Relaxed structures: P6/mmm HfB2(10-11) on Fm-3m Au(100)

3 cells of HfB2(10-11) on 5 of Au(100), with [01-1-1] along [01-3]; the film is strained by +4.3% and −2.2% in the plane and +0.1% along its normal. The learned potential PET-MAD placed the film on the substrate, for up to three pairs of terminations. DFT then relaxed up to 6 Å on each side of the interface, with the rest of the substrate held and the rest of the film rigid, and the same atoms of each slab alone.

The interface (30 Au, 36 B and 18 Hf atoms), relaxed in r2SCAN+rVV10:
84
Lattice="2.9074 5.8147 0 -5.8147 2.9074 0 0 0 38.4" pbc="T T F"
Au -1.451 1.448 7.444
Au -4.358 4.355 7.444
Au -1.451 4.355 7.444
Au 1.456 4.355 7.444
Au -1.451 7.262 7.444
Au -2.906 2.9 9.481
Au 0.001 2.9 9.481
Au -2.906 5.807 9.481
Au 0.001 5.807 9.481
Au -2.906 8.715 9.481
Au -1.447 1.457 11.549
Au -4.354 4.364 11.549
Au -1.447 4.364 11.549
Au 1.46 4.364 11.549
Au -1.447 7.271 11.549
Au -0.004 0.013 13.591
Au -2.891 2.895 13.588
Au 0.002 2.911 13.608
Au -2.909 5.819 13.582
Au 0.021 5.797 13.605
Au -1.452 4.324 15.645
Au -4.369 4.363 15.615
Au -1.435 7.255 15.572
Au -1.435 1.449 15.745
Au 1.449 4.381 15.7
Au -2.937 5.727 17.677
Au -0.113 5.887 17.735
Au -2.81 8.635 17.688
Au -2.871 2.917 17.795
Au 0.009 2.947 17.811
B -3.855 3.348 19.773
B 1.006 3.341 19.764
B 0.042 6.24 19.846
Hf -1.407 4.178 20.038
Hf -0.465 1.247 20.082
Hf -2.356 7.083 20.074
B -2.837 2.062 20.426
B -3.802 4.977 20.396
B 1.059 4.963 20.428
B -1.731 2.441 21.839
B -2.705 5.34 21.833
B 2.148 5.332 21.849
Hf -4.123 3.244 22.203
Hf 0.722 3.243 22.206
Hf -0.244 6.149 22.223
B -0.699 1.159 22.54
B -1.663 4.073 22.527
B -2.632 6.973 22.54
B 0.388 1.52 23.989
B -0.583 4.427 23.988
B -1.551 7.335 23.991
Hf -2.002 2.342 24.34
Hf -2.972 5.244 24.337
Hf 1.878 5.246 24.343
B -4.403 3.153 24.692
B 0.443 3.153 24.692
B -0.527 6.061 24.692
B -3.297 3.522 26.125
B 1.549 3.522 26.125
B 0.579 6.43 26.125
Hf 0.105 1.428 26.471
Hf -0.864 4.335 26.471
Hf -1.833 7.242 26.471
B -2.279 2.246 26.82
B -3.248 5.154 26.82
B 1.597 5.154 26.82
B -1.192 2.609 28.272
B -2.161 5.516 28.272
B 2.684 5.516 28.272
Hf -3.582 3.428 28.575
Hf 1.264 3.428 28.575
Hf 0.295 6.335 28.575
B -0.147 1.342 28.953
B -1.116 4.25 28.953
B -2.085 7.157 28.953
B -4.827 4.626 30.492
B 0.019 4.626 30.492
B -0.95 7.533 30.492
Hf -1.413 2.536 30.705
Hf -2.382 5.443 30.705
Hf 2.463 5.443 30.705
B -3.723 3.377 30.956
B 1.122 3.377 30.956
B 0.153 6.284 30.956

The strained slab of P6/mmm HfB2(10-11) alone (36 B and 18 Hf atoms), relaxed in r2SCAN+rVV10:
54
Lattice="2.9074 5.8147 0 -5.8147 2.9074 0 0 0 25.6" pbc="T T F"
B -3.99 3.281 7.214
B 0.855 3.281 7.214
B -0.114 6.189 7.214
Hf -0.439 1.235 7.473
Hf -1.408 4.142 7.473
Hf -2.377 7.05 7.473
B -2.878 2.037 7.707
B -3.847 4.944 7.707
B 0.999 4.944 7.707
B -1.74 2.416 9.221
B -2.709 5.324 9.221
B 2.136 5.324 9.221
Hf -4.123 3.237 9.622
Hf 0.723 3.237 9.622
Hf -0.246 6.145 9.622
B -0.699 1.148 9.92
B -1.668 4.056 9.92
B -2.637 6.963 9.92
B 0.384 1.509 11.386
B -0.585 4.416 11.386
B -1.554 7.324 11.386
Hf -1.998 2.33 11.729
Hf -2.967 5.238 11.729
Hf 1.878 5.238 11.729
B -4.403 3.144 12.084
B 0.443 3.144 12.084
B -0.526 6.051 12.084
B -3.297 3.513 13.518
B 1.549 3.513 13.518
B 0.58 6.42 13.518
Hf 0.106 1.418 13.863
Hf -0.863 4.325 13.863
Hf -1.833 7.233 13.863
B -2.279 2.237 14.212
B -3.248 5.144 14.212
B 1.597 5.144 14.212
B -1.192 2.599 15.665
B -2.161 5.506 15.665
B 2.685 5.506 15.665
Hf -3.582 3.418 15.967
Hf 1.264 3.418 15.967
Hf 0.295 6.325 15.967
B -0.147 1.332 16.346
B -1.116 4.24 16.346
B -2.085 7.147 16.346
B -4.827 4.616 17.884
B 0.019 4.616 17.884
B -0.95 7.523 17.884
Hf -1.413 2.526 18.098
Hf -2.382 5.433 18.098
Hf 2.463 5.433 18.098
B -3.723 3.367 18.348
B 1.122 3.367 18.348
B 0.153 6.274 18.348
